Relaxed structures: amorphous Si41Mg31Al28 oxide

A learned potential made each cell by melting and quenching, and DFT then relaxed it at 0 K.

A cell of the glass, with its volume free (Al10Mg12O59Si16), relaxed in r2SCAN+rVV10:
97
Lattice="10.7925 0 0 0 10.7925 0 0 0 10.7925" pbc="T T T"
O 3.576 0.617 0.204
O 1.366 2.062 0.208
O 0.89 7.666 0.173
O 5.597 9.55 0.334
Mg 1.317 5.819 0.502
O 10.537 4.472 0.569
Al 4.757 6.32 0.609
Al 7.516 2.126 0.699
O 1.344 10.184 0.839
Si 2.106 0.877 0.891
O 9.492 1.44 0.937
O 5.723 2.361 0.856
O 8.826 8.016 0.919
O 3.735 7.747 1.208
Mg 5.423 0.391 1.31
O 8.128 3.631 1.324
Si 9.473 4.392 1.789
O 5.248 5.189 1.931
O 7.337 0.681 1.98
Al 5.251 3.421 2.159
Si 8.961 0.75 2.275
O 9.078 5.84 2.313
O 2.044 6.033 2.363
Si 8.499 7.363 2.372
O 2.179 0.92 2.515
Si 2.951 7.375 2.616
O 6.89 7.356 2.628
O 9.725 10.242 2.729
Mg 0.879 9.937 2.852
O 3.649 3.108 3.017
O 10.396 3.673 3
O 4.738 0.735 3.206
Al 5.736 6.329 3.315
O 2.211 8.609 3.339
O 6.346 2.997 3.499
Si 3.355 1.531 3.569
O 8.872 1.708 3.608
O 4.099 6.822 3.635
Mg 2.926 4.884 3.697
O 9.172 7.984 3.706
Mg 6.622 1.038 3.855
Si 9.647 2.981 4.259
Al 9.363 9.521 4.478
Si 6.89 3.927 4.707
O 8.505 4.062 4.68
O 6.121 5.333 4.683
O 0.328 9.973 4.76
O 7.698 10.518 4.84
O 2.652 1.358 4.974
Mg 1.886 8.758 5.312
O 10.454 2.416 5.54
O 2.912 5.225 5.58
Mg 0.895 0.867 5.659
O 6.554 3.082 6.051
O 8.947 9.178 6.363
Si 7.583 10.077 6.42
O 4.531 7.402 6.472
O 1.138 7.473 6.51
Al 4.28 5.71 6.664
Al 1.624 5.799 6.723
O 6.119 9.437 6.673
O 0.197 4.906 7.023
O 3.374 9.616 6.98
O 0.865 10.337 7.233
Mg 9.992 3.287 7.285
Si 4.779 8.749 7.257
Mg 10.56 8.648 7.356
O 7.68 0.548 7.478
Si 6.782 3.94 7.462
O 8.305 4.465 7.493
O 5.628 5.031 7.5
Mg 9.492 5.929 7.616
O 3 5.586 7.974
Si 2.272 10.34 7.981
O 2.634 1.011 8.431
O 6.672 2.828 8.609
Si 6.791 1.222 8.691
O 9.761 7.42 8.686
O 5.301 0.679 8.846
O 4.885 8.635 8.896
O 10.22 2.427 9.012
O 3.849 3.3 9.292
Si 3.018 4.654 9.322
Al 3.935 1.598 9.404
O 7.558 8.915 9.356
O 2.129 9.363 9.352
O 1.448 4.482 9.638
Mg 9.603 0.805 9.865
O 10.257 9.712 9.865
O 7.664 1.069 10.047
Al 9.048 8.279 10.017
Si 6.172 8.52 10.025
Al 0.363 3.255 10.214
Si 0.874 9.125 10.436
O 6.052 6.984 10.499
O 3.444 5.563 10.587
Mg 3.744 9.23 10.608

A cell of the glass, with its volume free (Al12Mg12O62Si16), relaxed in r2SCAN+rVV10:
102
Lattice="10.9466 0 0 0 10.9466 0 0 0 10.9466" pbc="T T T"
O 0.661 1.75 0.239
O 8.976 0.445 0.409
O 6.908 5.873 0.579
O 4.034 6.929 0.612
O 1.932 8.384 0.571
Si 1.331 0.347 0.841
Al 8.982 7.442 0.812
O 10.355 8.442 0.791
O 5.32 3.605 0.899
Mg 4.305 1.76 0.976
O 8.065 3.688 1.071
O 2.84 0.468 1.225
O 6.261 1.035 1.319
O 7.694 8.395 1.413
O 1.69 3.945 1.507
Si 2.871 7.607 1.565
Si 7.82 5.145 1.74
Mg 5.133 5.495 1.734
Al 9.548 0.18 2.003
O 9.054 6.136 2.123
O 0.379 10.702 2.069
Mg 6.52 2.888 2.355
O 2.151 6.401 2.376
Si 2.142 4.831 2.743
O 3.402 8.603 2.725
Si 7.465 8.98 2.848
O 6.759 4.869 2.924
O 5.845 9.33 2.93
O 8.188 10.461 2.984
O 4.65 1.91 3.1
Mg 6.033 0.403 3.159
O 9.968 1.36 3.23
O 3.691 4.376 3.16
O 5.091 6.753 3.498
Si 4.734 8.304 3.614
O 7.545 2.296 3.871
Mg 0.403 0.113 4.084
Si 4.13 3.055 4.115
O 1.324 4.76 4.171
Mg 8.944 6.577 4.233
O 7.945 8.277 4.206
Si 9.074 2.119 4.345
Mg 5.957 5.373 4.704
O 10.069 3.292 4.855
O 2.793 2.763 5.031
O 5.367 3.459 5.032
O 10.606 7.106 5.041
Al 0.917 3.265 5.102
O 4.599 8.802 5.145
O 10.381 9.762 5.143
O 6.274 10.938 5.111
Mg 8.375 10.196 5.162
O 7.819 5.555 5.392
O 0.888 1.38 5.504
Mg 1.293 6.268 5.562
O 3.722 0.244 5.729
O 8.851 1.16 5.669
Mg 6.69 2.076 5.763
Si 4.993 10.216 5.868
Si 10.682 8.428 6.015
Al 2.534 1.372 6.213
O 1.297 8.269 6.573
Mg 10.324 2.018 6.773
O 0.74 3.642 6.844
Si 7.403 5.194 6.901
O 5.748 5.358 6.854
O 7.756 3.589 7.152
O 9.627 8.338 7.238
O 5.411 9.9 7.401
O 1.838 5.9 7.47
O 6.694 1.196 7.575
O 2.375 1.476 7.933
O 4.412 3.085 8.016
O 7.876 6.322 7.977
Si 0.769 4.752 8.058
O 10.34 5.566 8.062
Al 1.79 7.586 8.147
Al 7.878 2.277 8.345
Al 4.995 4.673 8.304
Al 9.51 7.037 8.445
Si 5.909 0.061 8.487
O 9.525 1.723 8.463
Si 3.601 1.985 8.866
O 3.166 8.024 9.086
O 4.615 0.747 9.217
O 6.478 4.692 9.342
O 3.921 5.552 9.328
O 0.425 7.892 9.301
O 1.065 4.117 9.493
O 5.748 7.471 9.602
O 6.878 10.492 9.65
Al 7.094 6.391 9.692
Si 4.226 7.053 9.818
Mg 10.29 0.91 9.982
O 7.241 2.231 9.986
O 8.752 7.023 10.083
O 3.159 2.518 10.342
O 0.741 10.351 10.465
Si 0.586 8.713 10.708
Al 6.696 3.711 10.769
Al 7.288 0.677 10.909
Al 1.621 3.221 10.855

A cell of the glass, with its volume free (Al10Mg12O59Si16), relaxed in r2SCAN+rVV10:
97
Lattice="10.4579 0 0 0 10.4579 0 0 0 10.4579" pbc="T T T"
O 8.435 0.584 0.303
O 3.541 9.247 0.327
O 3.254 1.632 0.548
Si 4.709 2.344 0.495
O 6.915 5.003 0.463
O 9.062 6.34 0.581
Si 8.49 4.824 0.809
Mg 6.879 7.159 0.803
Al 9.842 7.857 1.013
O 6.375 9.252 1.044
O 0.594 1.683 1.261
O 4.97 6.903 1.251
O 3.176 4.681 1.44
O 1.131 7.634 1.384
Al 4.708 8.586 1.448
Si 7.694 10.111 1.441
Mg 5.282 5.01 1.565
Mg 9.002 2.118 1.695
O 5.315 2.881 1.845
O 8.833 9.02 1.936
O 8.796 4.129 2.233
O 7.438 0.793 2.614
O 7.274 7.145 2.715
Si 1.021 2.069 2.793
O 1.13 3.744 2.768
Si 2.45 4.645 2.914
Si 1.147 7.33 2.979
O 4.421 9.146 3.155
O 6.109 4.878 3.304
O 10.08 6.897 3.305
O 2.277 1.389 3.421
O 2.173 6.162 3.351
O 10.011 1.827 3.506
Mg 5.2 3.274 3.712
Mg 8.562 8.21 3.831
O 1.567 8.69 3.769
Mg 9.34 5.051 3.887
Si 6.646 6.242 3.881
O 3.411 4.108 4.107
Al 6.732 0.629 4.243
Mg 3.166 10.438 4.304
Si 5.298 8.615 4.428
O 6.769 9.332 4.402
O 5.043 1.231 4.624
O 5.395 7.029 4.605
O 9.766 9.739 4.755
O 7.937 6.237 4.898
Al 9.506 1.024 4.984
Si 0.784 9.094 5.174
O 7.828 1.436 5.338
O 0.974 4.162 5.502
O 5.825 3.417 5.554
O 8.853 3.903 5.7
O 4.433 9.216 5.706
Al 2.708 4.102 5.782
O 1.812 10.168 5.786
O 0.492 7.754 6.002
Si 4.896 2.164 6.052
O 0.01 1.81 6.26
Si 10.286 3.428 6.322
O 3.363 2.549 6.359
Al 7.25 2.931 6.687
Mg 8.213 5.641 6.707
O 2.824 5.374 6.942
O 6.385 8.268 7.038
O 5.856 1.676 7.22
Si 4.843 8.769 7.249
Mg 1.211 0.626 7.403
O 7.08 4.455 7.663
O 8.811 7.3 7.702
O 3.9 7.579 7.731
Al 10.447 8.058 7.655
O 10.262 9.79 7.768
O 10.168 3.845 7.905
O 8.152 2.083 8.14
Si 2.748 6.503 8.052
Si 7.456 8.072 8.261
O 4.802 9.953 8.323
O 1.42 7.369 8.492
Mg 6.631 0.687 8.66
O 7.825 9.564 8.784
Si 9.386 2.804 8.903
O 2.233 0.475 9.09
Mg 6.145 5.181 9.122
O 10.387 1.534 9.236
O 6.723 7.103 9.301
Al 9.45 10.273 9.321
O 3.156 5.848 9.504
Al 3.88 0.169 9.735
O 1.817 3.504 9.826
O 4.545 3.773 10.01
O 5.438 1.189 10.1
O 10.247 8.891 10.11
Al 1.572 1.776 10.225
Mg 1.782 8.576 10.182
O 9.036 3.587 10.284
Si 3.016 4.438 10.251

A cell of the glass, with its volume free (Al12Mg12O62Si16), relaxed in r2SCAN+rVV10:
102
Lattice="10.5024 0 0 0 10.5024 0 0 0 10.5024" pbc="T T T"
O 4.995 1.706 0.085
O 2.809 7.161 0.53
O 10.29 0.028 0.585
Si 6.938 4.774 0.554
O 7.279 3.168 0.787
O 3.338 10.127 0.912
O 0.282 4.401 1.049
O 2.224 2.226 1.148
O 8.383 5.498 1.06
Al 2.293 8.716 1.162
O 6.275 10.002 1.246
Al 3.778 1.307 1.259
O 2.824 4.777 1.309
O 5.165 7.824 1.341
O 5.623 5.15 1.429
Al 4.131 6.261 1.392
Si 1.705 3.686 1.683
Si 9.526 4.873 2.069
O 0.822 8.669 2.116
Si 10.329 9.988 2.073
Si 7.569 2.538 2.235
Al 4.807 9.496 2.248
O 8.095 1.074 2.431
Al 7.472 9.953 2.514
O 9.012 9.161 2.67
O 4.499 0.793 2.804
O 8.743 3.615 2.824
O 3.309 8.638 2.89
O 0.402 0.605 3.056
O 6.283 2.817 3.157
O 1.135 3.534 3.214
O 10.051 5.897 3.184
O 4.038 6.194 3.241
Mg 5.123 4.509 3.356
O 6.202 9.34 3.619
Mg 10.309 7.813 3.678
Al 0.596 1.988 4.001
Si 3.298 7.43 3.98
Al 5.13 1.674 4.229
O 4.087 3.135 4.354
Mg 0.895 5.163 4.497
O 6.423 4.965 4.642
O 1.853 6.978 4.559
Mg 7.731 3.387 4.815
O 9.572 2.21 4.956
O 1.764 9.51 5.146
O 1.845 2.015 5.184
O 4.264 8.186 5.198
Al 6.057 8.696 5.224
O 6.617 1.779 5.334
O 4.358 0.606 5.508
Si 2.918 3.177 5.497
O 9.76 8.605 5.46
O 2.384 4.669 5.675
O 7.019 7.325 5.711
Al 3.359 9.709 5.705
Si 6.706 5.748 5.992
Si 0.533 9.312 6.139
O 0.034 5.642 6.271
O 8.033 4.758 6.396
O 6.849 9.801 6.425
Si 9.802 1.657 6.473
Mg 1.864 6.375 6.636
O 0.128 0.294 6.673
Si 6.818 0.93 6.705
O 3.557 2.767 6.951
Mg 8.395 8.515 6.988
O 5.541 5.68 7.105
O 8.339 1.395 7.167
O 0.099 2.872 7.163
Si 9.28 5.464 7.232
O 1.029 8.271 7.376
O 3.46 9.817 7.433
Al 3.935 1.026 7.463
O 5.683 1.365 7.801
O 8.615 6.798 7.796
O 3.206 6.587 8.056
Si 4.6 5.78 8.423
Al 3.041 3.213 8.613
O 9.561 4.617 8.648
O 9.544 9.292 8.623
Si 0.124 3.371 8.704
O 2.872 1.504 8.914
Si 0.387 8.452 8.948
Mg 3.434 8.542 8.89
O 1.567 4.111 9.019
O 4.309 4.306 9.04
Mg 6.34 2.739 9.41
O 6.923 4.776 9.476
O 5.286 9.254 9.513
Mg 9.146 0.488 9.598
O 10.408 2.066 9.578
O 5.13 6.744 9.615
O 7.388 1.034 9.658
Mg 8.701 6.495 9.723
O 0.172 7.006 9.656
O 1.634 9.187 9.755
Mg 1.442 0.821 10.144
Al 5.974 0.268 10.198
Mg 1.61 5.793 10.261
O 7.479 7.815 10.341
Si 5.925 7.988 10.377

A cell of the glass, with its volume free (Al10Mg12O59Si16), relaxed in r2SCAN+rVV10:
97
Lattice="10.7019 0 0 0 10.7019 0 0 0 10.7019" pbc="T T T"
O 10.464 7.318 0.021
O 8.942 10.029 0.031
O 3.106 4.706 0.36
O 7.74 7.254 0.389
Si 5.109 9.871 0.646
O 0.848 1.535 0.752
O 8.346 1.884 0.944
O 0.422 4.841 1.018
O 5.948 3.727 1.065
O 6.31 0.172 1.187
O 5.517 8.386 1.193
O 1.94 6.918 1.325
Al 8.109 0.108 1.416
Si 2.036 5.295 1.409
Si 0.574 7.783 1.379
O 3.839 10.469 1.416
Si 7.389 3.064 1.565
Mg 10.18 2.926 1.664
Si 7 7.905 1.672
Mg 2.023 0.313 1.795
O 8.506 4.186 1.825
O 0.962 9.269 1.958
O 7.865 9.158 2.317
Mg 4.439 4.096 2.415
Mg 8.836 5.949 2.584
O 10.289 7.381 2.642
Mg 5.179 0.837 2.678
O 3.849 2.262 2.666
O 2.542 4.736 2.794
O 6.984 6.779 2.838
O 6.75 2.286 2.946
O 8.881 0.729 3.127
O 1.801 1.011 3.704
O 10.595 3.094 3.666
Al 0.537 8.639 3.665
Si 7.701 1.479 4.008
Si 3.242 1.684 4.076
O 5.311 4.852 4.076
Mg 8.342 9.519 4.22
Mg 10.647 1.071 4.309
Mg 1.608 4.012 4.299
O 8.361 5.227 4.364
Al 6.734 5.891 4.404
O 4.314 0.567 4.5
O 1.737 7.756 4.466
O 6.935 0.225 4.648
O 10.329 9.743 4.599
O 0.343 5.494 4.708
Al 9.737 4.274 4.796
O 8.257 2.569 5.044
O 3.174 2.986 5.087
Al 4.181 4.511 5.391
O 2.762 5.495 5.435
Si 1.472 6.47 5.393
O 6.706 7.037 5.705
Mg 5.438 0.055 5.966
O 8.583 8.817 6.086
O 9.708 0.873 6.268
O 10.138 3.547 6.36
Si 9.095 2.354 6.496
Al 10.072 9.788 6.554
O 5.151 4.82 6.794
Si 7.316 8.046 6.805
O 1.056 6.9 6.878
O 1.092 9.94 6.88
O 6.162 9.227 7.022
O 5.574 1.319 7.449
O 7.976 2.621 7.598
O 3.64 10.073 7.556
Si 4.768 5.691 8.075
O 4.781 7.285 8.146
Si 2.089 9.81 8.095
Al 4.905 8.989 8.229
Si 6.884 1.669 8.316
O 3.17 5.419 8.348
Al 1.921 6.766 8.343
O 7.719 7.42 8.262
O 9.732 9.47 8.387
O 7.694 0.307 8.656
Mg 4.067 1.067 8.752
O 2.145 8.407 8.916
O 1.996 0.42 9.202
O 10.137 1.253 9.222
Si 9.147 0.002 9.256
O 1.246 3.014 9.274
O 5.677 5.131 9.337
O 3.878 2.915 9.403
O 1.117 5.609 9.403
Al 2.542 4.127 9.458
Mg 7.417 5.972 9.578
O 6.465 2.347 9.683
Mg 8.902 8.184 9.728
O 4.988 9.93 9.731
Si 0.911 1.568 9.819
O 9.133 5.181 9.817
Al 5.341 3.557 10.092
Si 10.524 5.625 10.334

A cell of the glass, with its volume free (Al12Mg12O62Si16), relaxed in r2SCAN+rVV10:
102
Lattice="10.5645 0 0 0 10.5645 0 0 0 10.5645" pbc="T T T"
Si 2.365 2.404 0.105
Mg 5.615 3.113 0.175
Al 3.62 0.011 0.334
O 5.481 7.427 0.296
Mg 1.403 5.447 0.402
Al 9.167 1.917 0.64
O 3.012 6.447 0.598
O 8.848 7.918 0.763
O 7.312 1.822 0.894
Si 6.843 0.307 1.026
O 2.328 1.06 1.045
O 9.391 3.603 1.03
O 2.146 3.698 1.11
Mg 6.928 8.211 1.091
Si 8.276 4.717 1.247
O 5.239 0.167 1.365
O 3.32 9.216 1.403
O 6.743 4.202 1.478
O 10.092 0.77 1.588
Mg 9.553 9.471 1.739
O 0.606 6.69 1.966
Mg 2.383 7.636 1.996
O 7.637 9.987 2.129
O 4.564 3.428 2.405
O 8.651 5.711 2.481
Al 4.54 9.53 2.626
Mg 1.209 0.921 2.794
Al 2.849 3.714 2.761
Si 5.781 4.394 2.774
O 5.218 5.892 2.807
Si 9.915 6.609 2.972
O 5.999 8.367 3.024
O 9.402 8.093 3.441
O 2.399 5.262 3.476
O 3.659 7.863 3.586
Si 5.116 7.169 3.739
O 1.526 9.719 3.662
O 2.28 2.444 3.764
O 6.757 4.232 4.022
Mg 7.604 9.355 4.003
O 4.12 10.315 4.135
O 10.41 5.681 4.347
O 8.519 2.239 4.442
Si 1.521 5.921 4.636
Al 2.818 9.066 4.715
Mg 0.028 9.113 4.756
O 0.442 1.24 4.884
O 1.436 7.535 4.856
O 9.022 10.273 4.923
Si 7.219 3.044 5.038
O 5.955 2.096 5.163
Si 9.454 1.214 5.331
O 5.455 6.815 5.255
Al 1.969 1.933 5.436
O 6.332 9.902 5.366
Al 4.947 0.708 5.456
Mg 8.986 5.4 5.876
O 2.116 5.502 6.086
O 3.407 1.265 6.173
O 7.864 7.144 6.157
O 7.799 3.906 6.29
O 3.098 8.786 6.445
Si 6.27 6.96 6.646
O 1.421 2.967 6.798
O 10.464 8.835 6.817
O 9.37 1.68 6.899
Mg 1.559 7.361 6.905
Si 6.451 9.799 6.971
O 10.209 6.28 7.218
Al 2.446 4.291 7.32
Al 8.937 8.049 7.318
O 5.584 0.507 7.377
O 5.831 8.339 7.397
O 6.035 5.662 7.538
O 7.985 9.734 7.547
O 4.083 3.804 7.62
O 1.032 0.518 7.843
Mg 8.141 2.934 8.014
Mg 3.962 1.378 8.124
Al 0.264 2.15 8.061
Al 3.438 8.764 8.217
Si 0.568 9.613 8.195
O 9.868 3.877 8.311
Si 5.354 4.469 8.399
Si 0.042 5.289 8.463
O 1.676 8.506 8.576
O 1.645 5.124 8.655
O 3.881 7.16 8.731
O 8.29 7.415 8.764
O 6.394 3.31 8.857
Al 8.503 10.455 9.116
O 3.742 10.199 9.196
O 9.962 9.533 9.307
O 9.038 1.559 9.428
O 1.268 2.497 9.53
O 4.832 5.017 9.869
O 10.365 6.146 9.87
O 3.916 2.177 10.086
Si 8.894 6.882 10.112
Si 4.309 6.602 10.193
O 7.188 10.058 10.221
O 7.994 5.593 10.493
